Relaxed structures: Fm-3m Cu(111) on P-3m1 SrMg2Sb2(10-11)

14 cells of Cu(111) on 2 of SrMg2Sb2(10-11), with [11-2] along [2-1-1-3]; the film is strained by +4.9% and +2.7% in the plane and −2.5% along its normal. The learned potential PET-MAD placed the film on the substrate, for up to three pairs of terminations. DFT then relaxed up to 6 Å on each side of the interface, with the rest of the substrate held and the rest of the film rigid, and the same atoms of each slab alone.

The interface (Cu84Mg28Sb28Sr14), relaxed in r2SCAN+rVV10:
154
Lattice="2.3568 8.8251 0 -9.4272 0 0 0 0 48" pbc="T T F"
Mg -4.714 2.51 6.561
Mg 0 2.51 6.561
Sb -7.07 3.942 6.919
Sb -2.357 3.942 6.919
Sr -4.714 6.354 7.278
Sr 0 6.354 7.278
Sb -7.071 8.712 7.437
Sb -2.357 8.712 7.437
Mg -7.07 1.259 8.322
Mg -2.356 1.259 8.322
Mg -7.068 4.345 9.771
Mg -2.354 4.345 9.771
Sb -4.714 5.801 10.565
Sb 0 5.801 10.565
Sr -7.071 8.229 10.83
Sr -2.357 8.229 10.83
Sb -7.07 1.799 11.119
Sb -2.357 1.799 11.119
Mg -4.714 3.223 11.91
Mg 0 3.223 11.91
Mg -4.714 6.258 13.396
Mg 0 6.258 13.396
Sb -7.07 7.683 14.188
Sb -2.357 7.683 14.188
Sr -7.07 1.272 14.463
Sr -2.357 1.272 14.463
Sb -4.714 3.687 14.738
Sb 0 3.687 14.738
Mg -7.07 5.111 15.53
Mg -2.357 5.111 15.53
Mg -7.07 8.147 17.015
Mg -2.357 8.147 17.015
Sb -7.07 0.746 17.807
Sb -2.357 0.746 17.807
Sr -4.714 3.161 18.082
Sr 0 3.161 18.082
Sb -7.07 5.575 18.357
Sb -2.357 5.575 18.357
Mg -4.714 7 19.149
Mg 0 7 19.149
Mg -7.07 1.21 20.635
Mg -2.357 1.21 20.635
Sb -4.714 2.634 21.426
Sb 0 2.634 21.426
Sr -7.07 5.049 21.701
Sr -2.357 5.049 21.701
Sb -4.714 7.463 21.976
Sb 0 7.463 21.976
Mg -4.714 0.063 22.768
Mg 0 0.063 22.768
Mg -4.714 3.098 24.254
Mg 0 3.098 24.254
Sb -7.07 4.522 25.045
Sb -2.357 4.522 25.045
Sr -4.718 6.931 25.323
Sr 0 6.919 25.33
Sb -4.703 0.504 25.545
Sb -0.012 0.51 25.562
Mg -7.066 1.907 26.285
Mg -2.364 1.939 26.319
Mg -7.079 5.038 27.851
Mg -2.39 5.055 27.859
Sb -4.758 6.523 28.737
Sb -0.007 6.35 28.816
Sr -2.317 8.734 28.822
Sr 2.28 8.809 28.865
Sb -6.995 2.287 29.1
Sb -2.435 2.356 29.167
Mg 0.021 3.635 29.494
Mg -4.753 3.868 29.498
Cu -4.352 5.909 31.399
Cu 0.023 7.221 31.394
Cu -3.023 0.868 31.514
Cu -5.573 1.522 31.504
Cu -8.141 2.127 31.512
Cu -1.796 5.303 31.516
Cu -6.873 6.583 31.537
Cu -5.032 8.416 31.51
Cu -1.181 2.723 31.593
Cu -6.27 4.014 31.605
Cu -2.511 7.814 31.649
Cu -0.49 0.225 31.712
Cu -3.635 3.369 31.664
Cu 0.704 4.751 31.663
Cu -4.48 0.476 33.521
Cu -7.003 1.06 33.513
Cu -5.154 2.939 33.547
Cu -0.788 4.208 33.541
Cu -3.275 4.891 33.501
Cu -5.795 5.475 33.507
Cu -1.386 6.719 33.521
Cu -3.98 7.335 33.529
Cu 0.358 8.603 33.534
Cu -0.081 1.712 33.579
Cu -2.605 2.287 33.599
Cu -7.686 3.568 33.565
Cu 1.12 6.168 33.551
Cu -6.438 7.981 33.562
Cu -8.426 0.61 35.536
Cu -1.526 1.219 35.543
Cu -4.068 1.868 35.548
Cu -6.585 2.493 35.532
Cu -2.213 3.773 35.533
Cu -4.718 4.397 35.519
Cu -7.244 5.025 35.527
Cu -0.337 5.652 35.525
Cu -2.867 6.288 35.523
Cu -5.399 6.892 35.538
Cu 1.504 7.559 35.535
Cu -1.049 8.172 35.527
Cu -3.557 8.797 35.514
Cu 0.314 3.141 35.554
Cu -0.444 0.153 37.525
Cu -2.97 0.783 37.525
Cu -5.495 1.414 37.525
Cu -8.02 2.044 37.525
Cu -1.118 2.674 37.525
Cu -3.643 3.305 37.525
Cu -6.168 3.935 37.525
Cu 0.734 4.566 37.525
Cu -1.791 5.196 37.525
Cu -4.316 5.826 37.525
Cu -6.842 6.457 37.525
Cu 0.061 7.087 37.525
Cu -2.465 7.717 37.525
Cu -4.99 8.348 37.525
Cu -4.419 0.343 39.511
Cu -6.945 0.973 39.511
Cu -0.043 1.603 39.511
Cu -2.568 2.234 39.511
Cu -5.093 2.864 39.511
Cu -7.618 3.494 39.511
Cu -0.716 4.125 39.511
Cu -3.241 4.755 39.511
Cu -5.766 5.385 39.511
Cu 1.136 6.016 39.511
Cu -1.389 6.646 39.511
Cu -3.914 7.277 39.511
Cu -6.439 7.907 39.511
Cu 0.463 8.537 39.511
Cu -8.393 0.54 41.479
Cu -1.491 1.17 41.479
Cu -4.016 1.8 41.479
Cu -6.541 2.431 41.479
Cu 0.361 3.061 41.479
Cu -2.164 3.692 41.479
Cu -4.689 4.322 41.479
Cu -7.215 4.952 41.479
Cu -0.313 5.583 41.479
Cu -2.838 6.213 41.479
Cu -5.363 6.843 41.479
Cu 1.539 7.474 41.479
Cu -0.986 8.104 41.479
Cu -3.511 8.735 41.479

The strained slab of Fm-3m Cu(111) alone (Cu84), relaxed in r2SCAN+rVV10:
84
Lattice="2.3568 8.8251 0 -9.4272 0 0 0 0 23.04" pbc="T T F"
Cu -0.496 0.236 6.571
Cu -3.02 0.866 6.575
Cu -5.547 1.495 6.575
Cu -8.071 2.128 6.575
Cu -1.174 2.755 6.574
Cu -3.696 3.387 6.573
Cu -6.221 4.015 6.574
Cu 0.682 4.65 6.573
Cu -1.843 5.278 6.575
Cu -4.367 5.908 6.572
Cu -6.891 6.538 6.574
Cu 0.01 7.167 6.574
Cu -2.516 7.799 6.572
Cu -5.041 8.428 6.575
Cu -4.466 0.426 8.546
Cu -6.992 1.054 8.545
Cu -0.089 1.686 8.545
Cu -2.616 2.315 8.545
Cu -5.141 2.947 8.544
Cu -7.667 3.577 8.544
Cu -0.763 4.204 8.544
Cu -3.287 4.838 8.546
Cu -5.812 5.465 8.544
Cu 1.094 6.1 8.545
Cu -1.434 6.727 8.544
Cu -3.96 7.359 8.545
Cu -6.487 7.991 8.545
Cu 0.415 8.619 8.545
Cu -8.436 0.614 10.531
Cu -1.535 1.244 10.531
Cu -4.06 1.875 10.531
Cu -6.585 2.505 10.53
Cu 0.317 3.137 10.531
Cu -2.208 3.765 10.531
Cu -4.731 4.396 10.531
Cu -7.256 5.026 10.531
Cu -0.353 5.656 10.529
Cu -2.879 6.288 10.531
Cu -5.407 6.916 10.53
Cu 1.495 7.55 10.531
Cu -1.031 8.178 10.531
Cu -3.555 8.809 10.531
Cu -0.454 0.173 12.514
Cu -2.979 0.804 12.514
Cu -5.505 1.434 12.514
Cu -8.03 2.064 12.514
Cu -1.128 2.695 12.514
Cu -3.653 3.325 12.514
Cu -6.178 3.955 12.514
Cu 0.724 4.586 12.514
Cu -1.801 5.216 12.514
Cu -4.326 5.847 12.514
Cu -6.851 6.477 12.514
Cu 0.051 7.107 12.514
Cu -2.474 7.738 12.514
Cu -5 8.368 12.514
Cu -4.429 0.363 14.501
Cu -6.954 0.993 14.501
Cu -0.052 1.623 14.501
Cu -2.577 2.254 14.501
Cu -5.103 2.884 14.501
Cu -7.628 3.515 14.501
Cu -0.726 4.145 14.501
Cu -3.251 4.775 14.501
Cu -5.776 5.406 14.501
Cu 1.126 6.036 14.501
Cu -1.399 6.666 14.501
Cu -3.924 7.297 14.501
Cu -6.449 7.927 14.501
Cu 0.453 8.557 14.501
Cu -8.403 0.56 16.469
Cu -1.501 1.19 16.469
Cu -4.026 1.821 16.469
Cu -6.551 2.451 16.469
Cu 0.351 3.082 16.469
Cu -2.174 3.712 16.469
Cu -4.699 4.342 16.469
Cu -7.224 4.973 16.469
Cu -0.322 5.603 16.469
Cu -2.847 6.233 16.469
Cu -5.373 6.864 16.469
Cu 1.53 7.494 16.469
Cu -0.996 8.124 16.469
Cu -3.521 8.755 16.469
